Relaxed structures from a DFT study of these cases:
- the reaction Zr(dmae)* + F* + Hdmae(g) → Zr(dmae)2* + HF(g) (dmae = 2-dimethylaminoethoxide) at a top Zr atom (originally bonded to 6 F) on β-ZrF4(100)
- the reaction Zr(dmae)2* + 2 F* → Zr vacancy + ZrF2(dmae)2(g) (dmae = 2-dimethylaminoethoxide) at a top Zr atom (originally bonded to 6 F) on β-ZrF4(100)
- the reaction Zr* + 4 F* → Zr vacancy + ZrF4(g) at a top Zr atom (originally bonded to 6 F) on β-ZrF4(100)
- the reaction Zr* + 4 F* + 2 Hdmae(g) → Zr vacancy + ZrF2(dmae)2(g) + 2 HF(g) (dmae = 2-dimethylaminoethoxide) at a top Zr atom (originally bonded to 6 F) on β-ZrF4(100)
- the etch reaction ZrF4(s) + 2 Hdmae(g) → ZrF2(dmae)2(g) + 2 HF(g) (dmae = 2-dimethylaminoethoxide) of bulk ZrF4 (C2/c)
- a top Zr atom (originally bonded to 6 F) carrying 1 dmae (the surface has 1 F fewer; dmae = 2-dimethylaminoethoxide) on β-ZrF4(100)
- a top Zr atom (originally bonded to 6 F) carrying 2 dmae (the surface has 2 F fewer; dmae = 2-dimethylaminoethoxide) on β-ZrF4(100)

They can include metastable forms and reference structures, such as a clean host or a free molecule. Learned potentials proposed many of the starting structures, and made any amorphous part.

A slab (C8F126H20N2O2Zr32), relaxed in r2SCAN+rVV10 with the first 54 atoms held:
190
Lattice="12.5928 0 0 3.1541 12.1914 0 0 0 32.5" pbc="T T F"
F 8.293 0.229 6.013
F 3.203 1.425 6
F 3.574 6.325 6.014
F 11.076 7.521 6
F 10.513 4.226 6.604
F 6.764 6.041 6.618
F 5.794 10.322 6.604
F 14.638 12.137 6.618
F 1.495 4.386 6.896
F 9.369 10.482 6.896
F 5.878 0.895 7.079
F 13.751 6.991 7.079
F 4.005 3.724 7.285
F 11.879 9.819 7.285
Zr 4.113 1.719 7.613
Zr 2.83 5.574 7.57
Zr 11.987 7.815 7.613
Zr 10.704 11.67 7.57
F 10.845 2.102 8.087
F 6.126 8.197 8.088
F 8.74 5.354 8.188
F 4.021 11.45 8.188
F 11.486 5.972 8.32
F 6.767 12.068 8.32
F 4.787 5.819 8.4
F 12.66 11.915 8.4
Zr 11.532 0.152 8.48
Zr 10.416 4.125 8.471
Zr 6.812 6.248 8.48
Zr 5.697 10.221 8.471
F 7.436 0.999 9.049
F 2.662 2.151 9
F 2.717 7.094 9.049
F 10.536 8.247 9.001
F 0.376 1.393 9.327
F 5.309 2.244 9.284
F 8.855 3.015 9.265
F 12.305 3.808 9.312
F 6.688 4.335 9.289
F 8.249 7.488 9.327
F 13.182 8.34 9.285
F 4.135 9.111 9.265
F 7.586 9.904 9.312
F 14.561 10.431 9.289
F 2.225 4.56 9.396
F 10.1 10.656 9.396
F 10.72 0.757 10.428
Zr 7.088 2.545 10.386
Zr 1.327 2.974 10.4
F 10.132 5.055 10.414
F 6.001 6.853 10.428
Zr 2.369 8.641 10.386
Zr 9.201 9.069 10.4
F 5.413 11.15 10.414
F 6.199 0.953 11.439
F 14.102 7.042 11.447
F 9.712 7.291 11.445
F 1.828 1.192 11.461
F 8.639 1.645 11.488
F 3.093 3.332 11.496
F 8.026 4.061 11.45
F 3.924 7.743 11.483
F 10.959 9.442 11.497
F 13.496 9.581 11.539
F 3.309 10.158 11.457
F 8.666 10.747 11.531
F 12.28 2.459 11.566
F 5.62 3.462 11.567
F 13.394 4.63 11.559
F 7.564 8.557 11.562
Zr 9.383 5.396 12.334
F 12.211 0.101 12.379
Zr 10.612 1.465 12.367
F 10.287 3.486 12.384
F 7.496 6.201 12.365
Zr 5.882 7.56 12.371
F 5.573 9.584 12.381
Zr 4.661 11.483 12.353
F 12.962 11.781 12.737
F 5.091 5.676 12.752
F 11.388 5.673 12.774
F 6.664 11.777 12.8
F 2.692 5.178 13.124
F 12.483 7.878 13.099
F 10.562 11.264 13.139
Zr 8.687 12.08 13.15
F 4.594 1.782 13.186
Zr 4.286 3.812 13.179
Zr 13.401 5.988 13.167
Zr 12.187 9.908 13.162
F 6.917 1.274 13.934
F 1.487 0.646 14.002
F 9.306 1.789 13.969
F 8.594 4.345 13.99
F 9.388 6.758 13.963
F 2.165 7.327 14.027
F 4.558 7.877 13.964
F 8.382 10.124 14.007
F 3.9 10.423 14.013
F 11.814 1.868 14.104
F 2.637 2.849 14.064
F 6.204 3.662 14.073
F 13.086 4.076 14.114
F 7.083 7.977 14.074
F 10.582 8.917 14.075
F 14.098 9.721 14.057
F 4.926 0.154 15.111
Zr 7.817 2.735 15.09
F 4.143 4.611 15.125
F 12.668 6.341 15.082
Zr 8.859 8.415 15.125
F 12.064 10.721 15.084
Zr 0.964 2.289 15.186
Zr 3.105 8.834 15.157
F 9.609 3.248 16.029
F 4.938 9.243 16.069
F 8.252 0.988 16.191
F 2.681 1.45 16.209
F 6.064 2.217 16.182
F 8.033 6.778 16.177
F 3.515 7.038 16.232
F 13.92 8.313 16.243
F 9.792 10.034 16.215
F 1.873 3.849 16.332
F 10.435 7.56 16.286
F 0.281 0.71 16.384
F 12.135 2.995 16.547
F 7.373 4.251 16.473
F 7.495 9.167 16.478
F 2.723 10.335 16.493
Zr 4.548 1.108 17.042
Zr 12.352 7.209 17.028
Zr 11.286 11.252 17.014
Zr 3.337 5.126 17.06
F 11.504 5.33 17.113
F 13.3 11.764 17.1
F 6.807 11.453 17.196
F 5.377 5.672 17.265
F 4.123 3.196 17.374
F 14.08 6.057 17.401
F 11.954 9.291 17.365
F 9.436 12.178 17.437
Zr 10.587 3.553 17.9
Zr 7.332 5.736 17.886
Zr 6 9.579 17.912
F 4.548 11.079 18.142
Zr 15.193 11.832 18.063
F 9.284 5.39 18.168
F 6.999 7.648 18.422
F 8.825 2.953 18.477
F 4.545 8.482 18.528
O 11.11 1.571 18.565
H 2.037 1.506 18.785
F 4.389 1.129 18.928
F 3.385 5.185 18.947
F 12.208 7.204 18.914
F 11.42 11.365 18.906
H 13.255 2.611 19.064
O 14.485 10.643 19.336
C 1.299 1.85 19.505
F 11.421 4.121 19.529
F 6.833 10.073 19.548
F 6.872 5.028 19.572
H 2.384 8.077 19.701
H 12.884 9.421 19.674
C 10.701 1.374 19.94
H 10.023 0.518 19.973
N 0.495 0.689 19.952
C 13.778 9.768 20.193
H 5.477 11.867 20.245
H 10.144 2.237 20.301
H 1.833 2.29 20.353
H 4.326 7.378 20.581
C 14.607 8.569 20.603
C 11.951 1.148 20.794
C 4.53 12.002 20.759
H 4.056 11.029 20.911
H 13.924 7.856 21.104
H 13.443 10.347 21.06
H 12.245 2.061 21.318
N 3.164 8.895 21.435
H 11.746 0.375 21.535
C 4.034 7.734 21.567
H 1.576 0.289 21.723
H 3.54 6.906 22.105
H 4.933 8.012 22.12
H 14.773 10.28 22.683
C 2.771 9.364 22.752
H 14.769 8.616 23.306
H 3.665 9.588 23.336

A slab (C8F126H20N2O2Zr32), relaxed in r2SCAN+rVV10 with the first 54 atoms held:
190
Lattice="12.5928 0 0 3.1541 12.1914 0 0 0 32.5" pbc="T T F"
F 8.293 0.229 6.013
F 3.203 1.425 6
F 3.574 6.325 6.014
F 11.076 7.521 6
F 10.513 4.226 6.604
F 6.764 6.041 6.618
F 5.794 10.322 6.604
F 14.638 12.137 6.617
F 1.495 4.386 6.896
F 9.369 10.482 6.896
F 5.878 0.895 7.079
F 13.751 6.991 7.079
F 4.005 3.724 7.285
F 11.879 9.819 7.285
Zr 4.113 1.719 7.613
Zr 2.83 5.574 7.57
Zr 11.987 7.815 7.613
Zr 10.704 11.67 7.57
F 10.845 2.102 8.087
F 6.126 8.197 8.088
F 8.74 5.354 8.188
F 4.021 11.45 8.188
F 11.486 5.972 8.32
F 6.767 12.068 8.32
F 4.787 5.819 8.4
F 12.66 11.915 8.4
Zr 11.532 0.152 8.48
Zr 10.416 4.125 8.471
Zr 6.812 6.248 8.48
Zr 5.697 10.221 8.471
F 7.436 0.999 9.049
F 2.662 2.151 9
F 2.717 7.094 9.049
F 10.536 8.247 9.001
F 0.376 1.393 9.327
F 5.309 2.244 9.284
F 8.855 3.015 9.265
F 12.305 3.808 9.312
F 6.688 4.335 9.289
F 8.249 7.488 9.327
F 13.182 8.34 9.285
F 4.135 9.111 9.265
F 7.586 9.904 9.312
F 14.561 10.431 9.289
F 2.225 4.56 9.396
F 10.1 10.656 9.396
F 10.72 0.757 10.428
Zr 7.088 2.545 10.386
Zr 1.327 2.974 10.4
F 10.132 5.055 10.414
F 6.001 6.853 10.428
Zr 2.369 8.641 10.386
Zr 9.201 9.069 10.4
F 5.413 11.15 10.414
F 6.201 0.95 11.434
F 14.1 7.044 11.448
F 9.713 7.291 11.445
F 1.826 1.189 11.457
F 8.638 1.645 11.488
F 3.09 3.33 11.5
F 8.027 4.062 11.45
F 3.922 7.742 11.485
F 10.959 9.445 11.5
F 13.494 9.58 11.538
F 3.307 10.155 11.463
F 8.67 10.745 11.532
F 12.281 2.458 11.565
F 5.623 3.464 11.568
F 13.39 4.632 11.555
F 7.565 8.556 11.562
Zr 9.382 5.396 12.335
F 12.211 0.098 12.385
Zr 10.612 1.465 12.366
F 10.288 3.487 12.384
F 7.493 6.201 12.364
Zr 5.881 7.559 12.371
F 5.572 9.582 12.378
Zr 4.662 11.482 12.354
F 12.962 11.78 12.738
F 5.089 5.678 12.751
F 11.387 5.675 12.775
F 6.667 11.775 12.796
F 2.689 5.173 13.117
F 12.487 7.88 13.11
F 10.564 11.266 13.15
Zr 8.688 12.085 13.145
F 4.593 1.783 13.171
Zr 4.288 3.814 13.181
Zr 13.401 5.987 13.164
Zr 12.187 9.908 13.165
F 6.917 1.286 13.923
F 1.497 0.654 13.99
F 9.307 1.786 13.966
F 8.591 4.342 13.988
F 9.382 6.758 13.96
F 2.169 7.318 14.033
F 4.56 7.878 13.974
F 14.111 9.722 14.047
F 8.376 10.132 14.01
F 3.923 10.422 14.032
F 11.813 1.874 14.098
F 2.654 2.847 14.083
F 6.197 3.663 14.082
F 13.091 4.067 14.103
F 7.079 7.979 14.071
F 10.574 8.919 14.069
F 4.928 0.173 15.102
Zr 7.821 2.732 15.092
F 4.137 4.632 15.122
F 12.67 6.329 15.08
Zr 8.853 8.418 15.123
F 12.073 10.705 15.093
Zr 0.963 2.288 15.18
Zr 3.1 8.831 15.161
F 9.613 3.239 16.025
F 4.924 9.192 16.126
F 8.256 0.972 16.18
F 2.66 1.442 16.235
F 6.076 2.215 16.189
F 8.028 6.778 16.174
F 13.907 8.31 16.235
F 9.789 10.038 16.212
F 0.254 0.682 16.322
F 1.865 3.857 16.325
F 3.501 7.043 16.261
F 10.426 7.554 16.272
F 7.374 4.254 16.471
F 7.493 9.159 16.479
F 2.728 10.332 16.489
F 12.148 2.976 16.561
Zr 4.551 1.112 17.037
Zr 12.335 7.198 17.023
Zr 11.285 11.242 17.021
Zr 3.325 5.122 17.062
F 11.49 5.309 17.079
F 13.294 11.757 17.13
F 6.848 11.446 17.163
F 5.362 5.661 17.277
F 4.123 3.193 17.353
F 14.063 6.06 17.42
F 11.944 9.273 17.36
F 9.446 12.187 17.447
Zr 10.584 3.552 17.901
Zr 7.323 5.741 17.881
Zr 6.008 9.613 17.927
Zr 15.216 11.864 18.041
F 4.598 11.171 18.091
F 9.277 5.388 18.161
F 6.944 7.65 18.408
F 8.823 2.942 18.468
O 11.119 1.576 18.559
F 4.544 8.637 18.707
F 4.372 1.125 18.921
H 2.054 1.509 18.879
F 3.36 5.143 18.948
F 12.107 7.152 18.9
F 11.412 11.307 18.919
H 13.25 2.6 19.121
H 14.532 8.505 19.088
O 14.609 10.543 19.233
F 11.402 4.12 19.536
F 6.912 10.12 19.522
C 1.284 1.839 19.574
F 6.887 5.024 19.568
H 13.053 9.306 19.661
C 14.142 9.308 19.724
H 10.026 0.451 19.905
C 10.679 1.327 19.919
N 0.472 0.668 19.979
H 10.085 2.163 20.285
H 5.429 11.799 20.274
H 1.782 2.274 20.446
C 11.903 1.099 20.804
C 4.489 11.972 20.79
H 3.971 11.032 20.965
H 3.11 8.94 21.136
C 14.615 9.053 21.14
H 12.396 10.599 21.226
H 12.177 2.005 21.351
H 11.681 0.293 21.507
H 14.188 8.08 21.451
H 1.551 0.262 21.749
N 14.266 10.12 22.068
C 12.826 10.299 22.181
H 12.313 9.382 22.52
H 12.62 11.088 22.906
H 3.34 9.753 23.279
C 14.85 9.857 23.371
H 14.457 8.934 23.832
H 14.638 10.688 24.044

A slab (C8F126H20N2O2Zr32), relaxed in r2SCAN+rVV10 with the first 54 atoms held:
190
Lattice="12.5928 0 0 3.1541 12.1914 0 0 0 32.5" pbc="T T F"
F 8.293 0.229 6.013
F 3.203 1.425 6
F 3.574 6.325 6.014
F 11.076 7.521 6
F 10.513 4.226 6.604
F 6.764 6.041 6.618
F 5.794 10.322 6.604
F 14.638 12.137 6.618
F 1.495 4.386 6.896
F 9.369 10.482 6.896
F 5.878 0.895 7.079
F 13.751 6.991 7.079
F 4.005 3.724 7.285
F 11.879 9.819 7.285
Zr 4.113 1.719 7.613
Zr 2.83 5.574 7.57
Zr 11.987 7.815 7.613
Zr 10.704 11.67 7.57
F 10.845 2.102 8.087
F 6.126 8.197 8.088
F 8.74 5.354 8.188
F 4.021 11.45 8.188
F 11.486 5.972 8.32
F 6.767 12.068 8.32
F 4.787 5.819 8.4
F 12.66 11.915 8.4
Zr 11.532 0.152 8.48
Zr 10.416 4.125 8.471
Zr 6.812 6.248 8.48
Zr 5.697 10.221 8.471
F 7.436 0.999 9.049
F 2.662 2.151 9
F 2.717 7.094 9.049
F 10.536 8.247 9.001
F 0.376 1.393 9.327
F 5.309 2.244 9.284
F 8.855 3.015 9.265
F 12.305 3.808 9.312
F 6.688 4.335 9.289
F 8.249 7.488 9.327
F 13.182 8.34 9.285
F 4.135 9.111 9.265
F 7.586 9.904 9.312
F 14.561 10.431 9.289
F 2.225 4.56 9.396
F 10.1 10.656 9.396
F 10.72 0.757 10.428
Zr 7.088 2.545 10.386
Zr 1.327 2.974 10.4
F 10.132 5.055 10.414
F 6.001 6.853 10.428
Zr 2.369 8.641 10.386
Zr 9.201 9.069 10.4
F 5.413 11.15 10.414
F 6.196 0.952 11.433
F 8.028 4.061 11.448
F 14.093 7.044 11.442
F 9.713 7.293 11.445
F 1.827 1.19 11.458
F 8.638 1.644 11.487
F 3.095 3.332 11.494
F 3.92 7.739 11.486
F 10.961 9.45 11.496
F 13.496 9.578 11.542
F 3.309 10.153 11.464
F 8.671 10.746 11.533
F 12.282 2.458 11.568
F 5.625 3.463 11.573
F 13.391 4.631 11.553
F 7.562 8.558 11.561
Zr 9.381 5.396 12.335
F 12.211 0.096 12.378
Zr 10.612 1.464 12.366
F 10.29 3.487 12.387
F 7.492 6.2 12.359
Zr 5.879 7.56 12.372
F 5.57 9.583 12.381
Zr 4.661 11.481 12.354
F 12.962 11.78 12.739
F 5.091 5.679 12.758
F 11.388 5.679 12.771
F 6.665 11.776 12.799
F 2.693 5.182 13.111
F 12.485 7.883 13.116
Zr 8.687 12.084 13.145
F 4.589 1.782 13.184
Zr 4.287 3.815 13.18
Zr 13.403 5.99 13.158
Zr 12.186 9.909 13.167
F 10.565 11.272 13.154
F 6.916 1.291 13.914
F 1.492 0.652 13.99
F 9.308 1.782 13.965
F 8.585 4.335 13.984
F 9.376 6.754 13.957
F 2.173 7.333 14.017
F 4.558 7.883 13.979
F 10.557 8.924 14.045
F 8.368 10.134 14.008
F 3.92 10.425 14.038
F 11.814 1.857 14.102
F 2.638 2.859 14.058
F 6.188 3.662 14.093
F 13.083 4.068 14.098
F 7.076 7.978 14.068
F 14.111 9.733 14.052
F 4.95 0.162 15.111
Zr 7.819 2.724 15.09
F 4.124 4.63 15.125
F 12.694 6.33 15.074
Zr 8.85 8.422 15.118
F 12.072 10.684 15.104
Zr 0.967 2.292 15.172
Zr 3.093 8.835 15.167
F 9.604 3.229 16.02
F 4.911 9.192 16.134
F 8.263 0.952 16.175
F 2.706 1.456 16.18
F 6.094 2.207 16.201
F 8.03 6.787 16.174
F 10.44 7.558 16.229
F 13.905 8.31 16.232
F 9.794 10.022 16.222
F 1.856 3.859 16.329
F 3.483 7.033 16.258
F 0.321 0.704 16.374
F 12.128 2.968 16.529
F 7.373 4.261 16.463
F 7.483 9.172 16.467
F 2.718 10.335 16.517
Zr 4.562 1.107 17.039
F 11.469 5.293 16.989
Zr 12.325 7.186 17.012
Zr 11.292 11.228 17.041
Zr 3.32 5.12 17.064
F 6.825 11.459 17.186
F 13.31 11.736 17.153
F 4.131 3.194 17.341
F 5.355 5.669 17.293
F 11.954 9.262 17.392
F 14.045 6.059 17.456
F 9.446 12.169 17.451
Zr 10.583 3.569 17.879
Zr 7.329 5.737 17.881
Zr 6.015 9.595 17.935
F 9.286 5.402 18.148
F 4.576 11.114 18.12
Zr 15.22 11.873 18.057
F 6.988 7.651 18.413
H 2.033 1.727 18.549
F 8.829 2.97 18.479
O 11.117 1.593 18.559
F 4.579 8.571 18.702
F 11.885 7.077 18.844
F 4.391 1.143 18.924
H 13.238 2.78 18.915
F 11.428 11.339 18.929
F 3.342 5.092 18.952
C 1.341 2.055 19.32
H 2.205 8.217 19.433
F 11.456 4.174 19.475
F 6.899 10.116 19.536
O 14.68 10.756 19.472
F 6.889 5.025 19.569
N 0.621 0.873 19.848
C 10.798 1.442 19.963
H 13.139 8.46 20.025
H 5.665 12.142 20.048
H 10.163 0.56 20.076
H 1.918 2.536 20.116
H 10.225 2.297 20.318
C 14.189 8.527 20.303
C 1.602 0.083 20.626
H 13.88 5.832 20.558
C 14.51 9.977 20.635
C 12.109 1.308 20.746
H 3.611 6.73 20.81
H 4.342 11.301 20.874
H 12.388 2.255 21.216
H 2.835 10.025 21.227
H 13.699 10.412 21.228
H 12.563 6.72 21.347
C 13.621 6.473 21.418
H 1.855 0.618 21.547
H 11.988 0.558 21.527
N 14.418 7.69 21.469
C 3.236 7.361 21.63
H 3.844 8.266 21.661
H 13.788 5.9 22.332
H 3.376 6.83 22.572

A molecule (C8F2H20N2O2Zr), relaxed in r2SCAN+rVV10:
35
C8F2H20N2O2Zr
Zr 1.117 -0.398 0.395
F 0.578 0.73 1.908
F 2.025 -1.893 1.239
O 2.731 0.332 -0.508
C 2.811 1.315 -1.495
C 1.404 1.645 -1.979
N 0.499 1.74 -0.818
C 0.824 2.911 0.006
C -0.89 1.831 -1.272
H 3.41 0.967 -2.347
H 3.312 2.209 -1.1
H 1.035 0.826 -2.599
H 1.383 2.573 -2.572
H 0.755 3.835 -0.586
H 1.829 2.817 0.41
H 0.132 2.961 0.844
H -1.053 2.728 -1.885
H -1.134 0.945 -1.857
H -1.55 1.884 -0.405
O 0.06 -1.179 -1.118
C -0.991 -2.098 -1.055
C -1.056 -2.693 0.346
N -0.879 -1.616 1.332
C -2.044 -0.728 1.373
C -0.626 -2.156 2.671
H -0.842 -2.906 -1.782
H -1.942 -1.61 -1.317
H -0.22 -3.384 0.481
H -1.994 -3.244 0.513
H -2.226 -0.301 0.387
H -1.845 0.081 2.073
H -2.945 -1.272 1.689
H -1.492 -2.721 3.04
H 0.248 -2.802 2.638
H -0.424 -1.328 3.35

A molecule (C8F2H20N2O2Zr), relaxed in r2SCAN+rVV10:
35
C8F2H20N2O2Zr
Zr -0.152 0.517 -0.516
F 1.573 -0.409 -0.609
F -1.499 0.156 0.861
O 0.363 2.424 -0.726
C 1.242 3.18 0.053
C 1.954 2.263 1.042
N 0.979 1.319 1.612
C 1.655 0.259 2.362
C 0.023 2.009 2.484
H 1.99 3.679 -0.576
H 0.691 3.972 0.578
H 2.465 2.836 1.832
H 2.698 1.667 0.51
H 2.193 0.661 3.231
H 2.357 -0.254 1.706
H 0.911 -0.457 2.716
H -0.675 1.282 2.893
H 0.543 2.523 3.305
H -0.548 2.738 1.912
O -1.222 0.502 -2.189
C -2.022 -0.523 -2.703
C -2.138 -1.637 -1.668
N -0.817 -1.872 -1.061
C -0.928 -2.74 0.112
C 0.111 -2.464 -2.029
H -3.025 -0.15 -2.942
H -1.591 -0.901 -3.64
H -2.545 -2.561 -2.109
H -2.803 -1.315 -0.864
H -1.289 -3.741 -0.161
H -1.613 -2.291 0.83
H 0.055 -2.842 0.574
H 1.071 -2.63 -1.546
H -0.279 -3.418 -2.412
H 0.268 -1.783 -2.863
